Relaxed structures: Im-3m V(110) on P4/mmm PdHg(111)

3 cells of V(110) on 1 of PdHg(111), with [1-10] along [1-10]; the film is strained by +1.7% and −2.5% in the plane and +0.2% along its normal. The learned potential PET-MAD placed the film on the substrate, for up to three pairs of terminations. DFT then relaxed up to 6 Å on each side of the interface, with the rest of the substrate held and the rest of the film rigid, and the same atoms of each slab alone.

The interface (7 Hg, 7 Pd and 18 V atoms), relaxed in r2SCAN+rVV10:
32
Lattice="4.2849 0 0 2.1425 4.3543 0 0 0 38.4" pbc="T T F"
Hg 4.288 0.673 7.103
Pd 2.144 2.102 8.218
Hg 4.287 3.726 8.961
Pd 4.287 0.97 9.986
Hg 2.143 2.625 10.931
Pd 4.287 4.244 11.833
Hg 4.285 1.512 12.755
Pd 2.142 3.163 13.688
Hg 2.136 0.453 14.645
Pd 4.277 2.068 15.593
Hg 2.129 3.679 16.412
Pd 2.126 1.024 17.451
Hg 4.269 2.623 18.495
Pd 6.407 4.315 19.038
V 2.129 2.673 20.945
V 4.265 4.118 20.937
V 4.27 1.302 21.081
V 2.13 1.243 23.015
V 4.271 2.714 23.048
V 2.128 4.141 23.032
V 4.273 1.247 25.102
V 2.132 2.708 25.118
V 4.273 4.155 25.11
V 2.134 1.251 27.183
V 4.277 2.702 27.183
V 2.134 4.154 27.183
V 4.278 1.245 29.318
V 2.136 2.696 29.318
V 4.278 4.148 29.318
V 2.138 1.243 31.297
V 4.28 2.694 31.297
V 2.138 4.146 31.297

The slab of P4/mmm PdHg(111) alone (7 Hg and 7 Pd atoms), relaxed in r2SCAN+rVV10:
14
Lattice="4.2849 0 0 2.1425 4.3543 0 0 0 25.6" pbc="T T F"
Hg 4.288 0.673 6.853
Pd 2.144 2.102 7.968
Hg 4.287 3.726 8.711
Pd 4.287 0.97 9.736
Hg 2.143 2.625 10.681
Pd 4.287 4.244 11.584
Hg 4.285 1.512 12.505
Pd 2.142 3.163 13.438
Hg 2.136 0.439 14.385
Pd 4.281 2.054 15.293
Hg 2.127 3.672 16.169
Pd 2.125 1.038 17.146
Hg 4.252 2.639 18.316
Pd 6.405 4.319 18.708

The strained slab of Im-3m V(110) alone (18 V atoms), relaxed in r2SCAN+rVV10:
18
Lattice="4.2849 0 0 2.1425 4.3543 0 0 0 24" pbc="T T F"
V 4.261 1.248 6.899
V 2.119 2.7 6.899
V 4.261 4.151 6.899
V 2.119 1.25 8.889
V 4.261 2.701 8.889
V 2.119 4.152 8.889
V 4.261 1.251 10.979
V 2.119 2.703 10.979
V 4.261 4.154 10.979
V 2.119 1.25 13.045
V 4.261 2.701 13.045
V 2.119 4.153 13.045
V 4.262 1.244 15.18
V 2.12 2.695 15.18
V 4.263 4.147 15.18
V 2.122 1.242 17.158
V 4.265 2.693 17.158
V 2.122 4.145 17.158

The interface (7 Hg, 7 Pd and 18 V atoms), relaxed in r2SCAN+rVV10:
32
Lattice="4.2849 0 0 2.1425 4.3543 0 0 0 38.4" pbc="T T F"
Pd 4.286 3.157 7.131
Hg 4.286 0.474 7.56
Pd 2.142 2.033 8.687
Hg 4.285 3.726 9.706
Pd 4.285 0.975 10.586
Hg 2.142 2.587 11.494
Pd 4.285 4.217 12.44
Hg 4.285 1.512 13.372
Pd 2.144 3.209 14.26
Hg 2.144 0.528 15.353
Pd 4.287 2.209 16.009
Hg 2.146 3.583 17.202
Hg 4.29 1.95 18.684
Pd 2.15 0.27 18.851
V 2.154 1.912 20.927
V 4.291 0.443 20.958
V 4.279 3.36 21.034
V 2.147 0.484 23.018
V 4.288 1.914 23.021
V 2.146 3.366 22.999
V 4.285 0.487 25.092
V 2.146 1.932 25.101
V 4.287 3.387 25.092
V 2.145 0.487 27.171
V 4.288 1.939 27.171
V 2.145 3.39 27.171
V 4.289 0.481 29.305
V 2.147 1.933 29.305
V 4.289 3.384 29.305
V 2.149 0.479 31.284
V 4.292 1.931 31.284
V 2.149 3.382 31.284

The slab of P4/mmm PdHg(111) alone (7 Hg and 7 Pd atoms), relaxed in r2SCAN+rVV10:
14
Lattice="4.2849 0 0 2.1425 4.3543 0 0 0 25.6" pbc="T T F"
Pd 4.286 3.157 6.852
Hg 4.286 0.474 7.281
Pd 2.142 2.033 8.407
Hg 4.285 3.726 9.426
Pd 4.285 0.975 10.306
Hg 2.142 2.587 11.214
Pd 4.285 4.217 12.16
Hg 4.285 1.512 13.093
Pd 2.134 3.12 14.03
Hg 2.122 0.398 14.909
Pd 4.271 2.075 15.863
Hg 2.12 3.716 16.89
Pd 2.126 1.011 17.585
Hg 4.253 2.472 18.712
